Relaxed surfaces of HgCu2SiSe4 (I-42m)

Miller indices refer to the conventional cell with roughly a = 5.8 Å, c = 10.9 Å. A slab's termination, or an adsorbate's site, needn't be the most stable one. Unless it was free, the lattice is the bulk crystal's, which may come from another functional.

A (001) slab (6 Cu, 3 Hg, 12 Se and 3 Si atoms), relaxed in r2SCAN:
24
Lattice="5.7551 0 0 0 5.7551 0 0 0 30.4576" pbc="T T F"
Cu 0 2.878 8.235
Se 3.974 1.514 8.3
Se 1.781 4.241 8.3
Hg 0 0 9.677
Si 2.878 2.878 9.811
Se 1.584 1.598 11.234
Se 4.171 4.157 11.234
Cu 2.878 0 12.499
Cu 0 2.878 12.517
Se 4.48 1.272 13.787
Se 1.276 4.484 13.787
Si 0 0 15.229
Hg 2.878 2.878 15.229
Se 1.276 1.272 16.671
Se 4.48 4.484 16.671
Cu 0 2.878 17.941
Cu 2.878 0 17.959
Se 4.171 1.598 19.224
Se 1.584 4.157 19.224
Si 2.878 2.878 20.647
Hg 0 0 20.78
Se 1.781 1.514 22.157
Cu 0 2.878 22.223
Se 3.974 4.241 22.157

A (001) slab (6 Cu, 3 Hg, 12 Se and 3 Si atoms), relaxed in r2SCAN with the first 8 atoms held:
24
Lattice="5.7551 0 0 0 5.7551 0 0 0 29.1806" pbc="T T F"
Cu 2.878 0 12.509
Cu 0 2.878 12.509
Se 4.15 1.605 13.786
Se 1.605 4.15 13.786
Hg 0 0 15.229
Si 2.878 2.878 15.229
Se 1.605 1.605 16.671
Se 4.15 4.15 16.671
Cu 2.878 0 7.425
Cu 0 2.878 7.425
Se 4.481 1.274 8.221
Se 1.274 4.481 8.221
Si 0 0 9.778
Hg 2.878 2.878 9.871
Se 1.255 1.255 11.198
Se 4.5 4.5 11.198
Cu 2.878 0 18.025
Cu 0 2.878 18.025
Se 4.444 1.311 19.228
Se 1.311 4.444 19.228
Si 0 0 20.628
Hg 2.878 2.878 21.084
Se 1.204 1.204 22.104
Se 4.551 4.551 22.104

A (101) slab (12 Cu, 6 Hg, 24 Se and 6 Si atoms), relaxed in r2SCAN with the first 22 atoms held:
48
Lattice="6.793 0 0 -1.9173 10.4265 0 0 0 29.4013" pbc="T T F"
Se 0.077 1.736 11.413
Se 2.515 6.949 11.413
Hg 4.355 1.14 12.157
Hg 0 6.353 12.157
Se 3.2 3.452 12.901
Se -1.155 8.665 12.901
Cu 0.959 2.728 13.429
Cu 3.397 7.942 13.429
Se -0.205 4.677 14.25
Se 2.233 9.891 14.25
Si 4.355 4.317 14.701
Si 0 9.53 14.701
Se 0.762 1.049 15.151
Se 3.2 6.262 15.151
Cu 5.314 0.692 15.972
Cu 0.959 5.905 15.972
Se 4.432 2.876 16.5
Se 0.077 8.089 16.5
Hg 1.917 2.28 17.244
Hg 4.355 7.493 17.244
Se 0.762 4.592 17.988
Se 3.2 9.805 17.988
Se 1.465 7.501 7.685
Se 5.605 2.601 7.778
Hg 6.338 0.276 8.093
Cu 3.627 1.903 8.947
Se 2.144 3.73 8.934
Cu -0.363 6.781 8.864
Se 4.703 8.505 9.164
Si 2.355 8.284 9.536
Si 0.072 3.252 9.656
Se 1.282 10.312 10.073
Se 5.552 5.085 10.162
Cu 3.214 4.711 10.821
Cu -1.007 9.956 10.824
Cu 5.347 3.774 18.583
Cu 0.98 9.017 18.555
Se 1.77 0.584 19.321
Se 4.099 5.774 19.303
Si 6.287 0.412 19.737
Si 1.888 5.244 19.877
Se 0.586 7.231 20.205
Se 5.304 2.295 20.45
Cu 2.963 2.291 20.453
Cu 5.01 7.466 20.602
Hg 2.391 8.476 21.309
Se 1.87 3.996 21.653
Se 4.597 9.504 21.701
